Relaxed surfaces of ZnSe2Li2 (Pmm2)

Miller indices refer to the conventional cell with roughly a = 4.1 Å, b = 4.1 Å, c = 28.9 Å. A slab's termination, or an adsorbate's site, needn't be the most stable one. Unless it was free, the lattice is the bulk crystal's, which may come from another functional.

A (001) slab (10 Li, 10 Se and 5 Zn atoms), relaxed in r2SCAN+rVV10 with the first 17 atoms held:
25
Lattice="4.1028 0 0 0 4.1087 0 0 0 42.6015" pbc="T T F"
Zn 0 0 12.493
Se 0 2.054 13.851
Zn 2.051 2.054 15.211
Se 2.051 0 16.566
Zn 0 0 17.915
Se 0 2.054 19.338
Li 2.051 2.054 20.763
Li 0 0 20.905
Se 2.051 0 22.347
Li 2.051 2.054 23.849
Li 0 0 23.869
Se 0 2.054 25.37
Li 0 0 26.871
Li 2.051 2.054 26.892
Se 2.051 0 28.394
Li 0 0 29.833
Li 2.051 2.054 29.981
Li 1.188 0 7.885
Se 4.083 2.054 8.341
Zn 2.055 2.054 9.78
Se 2.05 0 11.14
Se 0.002 2.054 31.396
Zn 4.099 0 32.824
Se 2.074 0 34.254
Li 0.874 2.054 34.693

A (1 1 10) slab (50 Li, 50 Se and 25 Zn atoms), relaxed in r2SCAN+rVV10 with the first 25 atoms held:
125
Lattice="5.8065 0 0 -0.0417 40.9336 0 0 0 22.7397" pbc="T T F"
Se 4.369 4.633 11.136
Li 0.013 6.667 11.123
Se 4.374 0.62 11.217
Zn 0.017 2.601 11.15
Li 2.916 6.767 11.224
Se 4.365 8.814 11.224
Li 0.008 10.916 11.279
Li 2.912 10.902 11.265
Se 4.361 13.004 11.321
Se 4.336 37.58 11.337
Zn -0.021 39.568 11.279
Li 0.004 15.106 11.377
Li 2.907 15.092 11.362
Se 4.357 17.194 11.419
Li 0 19.239 11.416
Li 2.895 27.402 11.393
Zn -0.017 35.594 11.398
Li 2.903 19.343 11.521
Se 4.353 21.376 11.507
Zn 2.899 23.404 11.489
Se 4.349 25.427 11.465
Se 4.344 29.599 11.544
Zn -0.013 31.627 11.525
Se 4.34 33.607 11.458
Li -0.008 27.624 11.616
Se 4.274 4.587 7.018
Se 4.6 8.764 7.035
Se 4.287 0.622 7.145
Li 0.044 10.937 7.129
Se 4.423 13.006 7.071
Li 3.186 10.862 7.195
Li 3.076 15.116 7.234
Li 5.715 15.135 7.223
Se 4.373 17.232 7.164
Li 0.09 23.349 7.237
Li 2.608 31.561 7.222
Li 3.031 19.319 7.293
Se 4.358 21.437 7.29
Se 4.677 25.554 7.277
Se 3.964 33.724 7.29
Se 4.196 37.607 7.253
Li 5.67 19.343 7.369
Se 4.115 29.612 7.353
Zn 5.394 6.582 7.609
Zn 5.425 2.627 7.734
Li 3.252 23.649 7.763
Zn 5.37 39.581 7.85
Zn 3.395 27.421 7.934
Li 5.278 31.795 7.851
Zn 5.274 35.609 7.936
Li 3.017 8.722 8.995
Zn 2.943 4.63 9.058
Se 1.524 6.682 9.091
Se 1.553 10.918 9.135
Zn 2.952 0.632 9.178
Se 1.504 2.631 9.212
Li 0.092 8.903 9.176
Li 0.021 13.006 9.188
Li 2.982 13.02 9.174
Se 1.479 15.107 9.213
Li 5.756 29.417 9.2
Li -0.014 17.19 9.271
Li 2.947 17.218 9.279
Se 1.457 19.293 9.31
Li 2.931 21.31 9.336
Zn 2.881 37.573 9.304
Se 1.452 39.582 9.319
Li 5.78 21.439 9.442
Se 1.482 23.438 9.449
Zn 0.004 25.434 9.436
Se 1.46 27.476 9.414
Se 1.306 31.665 9.444
Se 1.377 35.605 9.406
Zn 2.859 33.616 9.458
Li 2.855 29.77 9.564
Zn 2.919 0.608 13.222
Se 1.423 2.583 13.22
Li 2.939 4.573 13.207
Li 5.789 4.704 13.306
Se 1.461 6.72 13.331
Se 1.39 39.553 13.261
Li 2.933 8.816 13.372
Li 5.778 8.791 13.362
Se 1.442 10.898 13.425
Li 0.055 25.268 13.435
Se 1.457 35.575 13.355
Zn 2.886 37.584 13.371
Li 2.904 12.996 13.452
Li 5.75 12.983 13.463
Se 1.382 15.081 13.501
Li 2.86 17.093 13.475
Zn 0.055 21.382 13.535
Se 1.478 31.597 13.462
Zn 2.921 33.597 13.496
Se 1.489 19.317 13.561
Se 1.586 23.36 13.554
Se 1.506 27.569 13.587
Zn 2.932 29.605 13.614
Li 5.756 17.283 13.654
Li 2.986 25.618 13.79
Zn 5.295 39.523 14.732
Zn 5.378 35.568 14.826
Li 5.48 2.39 14.926
Zn 5.401 31.596 14.942
Zn 3.459 19.407 15.034
Li 3.44 23.24 15.132
Zn 5.395 27.649 15.071
Li 3.051 6.676 15.277
Li 5.694 6.696 15.349
Se 4.052 0.485 15.373
Li 2.829 2.676 15.417
Se 4.363 4.591 15.358
Li 3.014 10.871 15.416
Li 5.655 10.886 15.406
Li 5.566 15.119 15.442
Se 4.202 37.539 15.422
Se 4.353 8.779 15.477
Li 2.895 15.056 15.507
Se 4.255 33.596 15.53
Se 4.312 12.989 15.568
Se 4.17 17.202 15.613
Se 4.615 25.462 15.644
Se 4.737 21.29 15.698
Se 4.257 29.635 15.662
Li 0.288 23.478 15.776
